Relaxed crystal structures

Fe (Fm-3m), relaxed in r2SCAN:
{"group": "Fm-3m", "cell": {"a": 10.494}, "sites": [["Fe", "4a", 0, 0, 0], ["Fe", "8c", 0.25, 0.25, 0.25], ["Fe", "32f", 0.3833, 0.3833, 0.3833], ["Fe", "48h", 0, 0.1703, 0.1703]]}

Fe (I-43m), relaxed in r2SCAN:
{"group": "I-43m", "cell": {"a": 8.888}, "sites": [["Fe", "2a", 0, 0, 0], ["Fe", "8c", 0.1832, 0.1832, 0.1832], ["Fe", "24g", 0.1406, 0.1406, 0.4606], ["Fe", "24g", 0.0922, 0.0922, 0.7202]]}
